Relaxed surfaces of PdGe (Pnma)

Miller indices refer to the conventional cell with roughly a = 5.8 Å, b = 3.5 Å, c = 6.2 Å. A slab's termination, or an adsorbate's site, needn't be the most stable one. Unless it was free, the lattice is the bulk crystal's, which may come from another functional.

A (011) slab (16 Ge and 16 Pd atoms), relaxed in PBEsol:
32
Lattice="5.7335 0 0 0 7.1543 0 0 0 25.5731" pbc="T T F"
Ge 3.877 0.653 7.258
Ge 4.724 4.23 7.258
Pd 5.713 2.079 8.174
Pd 2.887 5.656 8.174
Pd 2.941 2.8 8.4
Pd 5.659 6.377 8.4
Ge 1.814 0.666 9.072
Ge 1.053 4.243 9.072
Ge 4.641 2.674 10.302
Ge 3.959 6.251 10.302
Pd 0.053 0.56 11.075
Pd 2.813 4.138 11.075
Pd 2.885 1.191 11.406
Pd 5.715 4.768 11.406
Ge 1.073 2.661 12.26
Ge 1.794 6.238 12.26
Ge 4.661 0.958 13.313
Ge 3.939 4.535 13.313
Pd 2.849 2.428 14.167
Pd 0.018 6.005 14.167
Pd 5.68 3.059 14.498
Pd 2.92 6.636 14.498
Ge 1.092 0.945 15.271
Ge 1.775 4.522 15.271
Ge 3.92 2.953 16.501
Ge 4.681 6.53 16.501
Pd 2.792 0.819 17.173
Pd 0.074 4.397 17.173
Pd 0.021 1.541 17.399
Pd 2.846 5.118 17.399
Ge 1.857 2.966 18.315
Ge 1.01 6.543 18.315

A (001) slab (24 Ge and 24 Pd atoms), relaxed in PBEsol:
48
Lattice="5.7335 0 0 0 7.1122 0 0 0 31.9114" pbc="T T F"
Ge 0.892 2.682 7.14
Ge 1.644 6.249 7.172
Pd 2.764 1.223 7.966
Pd 2.76 4.155 7.966
Pd 0.024 4.802 8.442
Pd 0.031 0.581 8.467
Ge 4.474 2.69 8.815
Ge 3.817 6.241 9.115
Ge 1.787 0.889 10.236
Ge 1.751 4.442 10.226
Pd 0.016 2.646 10.908
Pd 0.015 6.238 10.92
Pd 2.87 2.68 11.646
Pd 2.897 6.205 11.635
Ge 4.629 0.897 12.31
Ge 4.654 4.431 12.299
Ge 1.069 2.66 13.333
Ge 1.047 6.219 13.298
Pd 2.827 0.868 14.015
Pd 2.832 4.454 14.004
Pd 5.699 0.877 14.748
Pd 5.697 4.445 14.739
Ge 3.921 2.663 15.421
Ge 3.922 6.215 15.444
Ge 1.804 0.878 16.437
Ge 1.803 4.438 16.414
Pd 0.026 2.664 17.11
Pd 0.028 6.208 17.119
Pd 2.898 2.673 17.843
Pd 2.893 6.199 17.854
Ge 4.656 0.881 18.525
Ge 4.678 4.434 18.56
Ge 1.096 2.644 19.548
Ge 1.071 6.222 19.559
Pd 2.855 0.861 20.212
Pd 2.828 4.448 20.223
Pd 5.709 0.895 20.95
Pd 5.71 4.416 20.938
Ge 3.938 2.652 21.622
Ge 3.974 6.211 21.632
Ge 1.908 4.412 22.743
Ge 1.251 0.851 23.043
Pd 5.694 2.96 23.391
Pd 5.701 5.851 23.416
Pd 2.961 2.318 23.892
Pd 2.965 6.498 23.892
Ge 4.833 0.859 24.718
Ge 4.081 4.405 24.686

A (111) slab (16 Ge and 16 Pd atoms), relaxed in PBEsol:
32
Lattice="6.7467 0 0 1.8744 6.9044 0 0 0 24.8463" pbc="T T F"
Pd 2.026 5.84 7.62
Ge 6.387 6.387 7.924
Ge 6.287 2.837 8.272
Ge 2.141 3.539 8.256
Pd 4.558 4.625 8.383
Pd 3.848 1.837 8.6
Ge 1.909 0.235 8.692
Pd 6.235 0.673 9.634
Pd 7.128 4.835 9.874
Ge 4.714 5.227 10.72
Pd 2.833 3.496 10.87
Ge 4.39 1.584 11.042
Ge 7.151 2.616 11.042
Pd 1.968 0.685 11.282
Ge 1.984 5.888 11.457
Pd 6.312 6.302 12.303
Pd 5.308 3.539 12.544
Ge 2.888 3.952 13.389
Pd 1.03 2.251 13.565
Ge 2.594 0.32 13.804
Ge 5.355 1.352 13.805
Pd 2.039 6.345 13.977
Ge 6.905 4.614 14.126
Pd 4.491 5.006 14.972
Pd 3.509 2.263 15.213
Pd 5.897 1.099 16.247
Ge 1.089 2.701 16.154
Pd 7.061 5.215 16.464
Ge 3.458 0.1 16.574
Ge 2.731 6.302 16.59
Ge 5.232 3.454 16.922
Pd 2.846 4.001 17.226

A (101) slab (12 Ge and 12 Pd atoms), relaxed in PBEsol:
24
Lattice="3.5561 0 0 0 8.4505 0 0 0 26.0366" pbc="T T F"
Ge 0.889 7.521 7.239
Ge 0.889 2.634 7.754
Pd 2.667 0.824 8.018
Pd 0.889 5.13 8.11
Pd 2.667 3.33 9.552
Ge 2.667 5.814 9.711
Pd 0.889 7.634 9.725
Ge 2.667 0.898 10.469
Ge 0.889 3.036 11.333
Ge 0.889 6.52 12.038
Pd 2.667 4.736 12.204
Pd 0.889 0.565 12.262
Pd 0.889 3.044 13.832
Pd 2.667 7.215 13.775
Ge 2.667 1.26 13.999
Ge 2.667 4.744 14.704
Ge 0.889 6.882 15.567
Pd 2.667 0.146 16.312
Ge 0.889 1.966 16.325
Pd 0.889 4.45 16.485
Pd 2.667 2.65 17.926
Pd 0.889 6.957 18.019
Ge 2.667 5.146 18.283
Ge 2.667 0.259 18.798
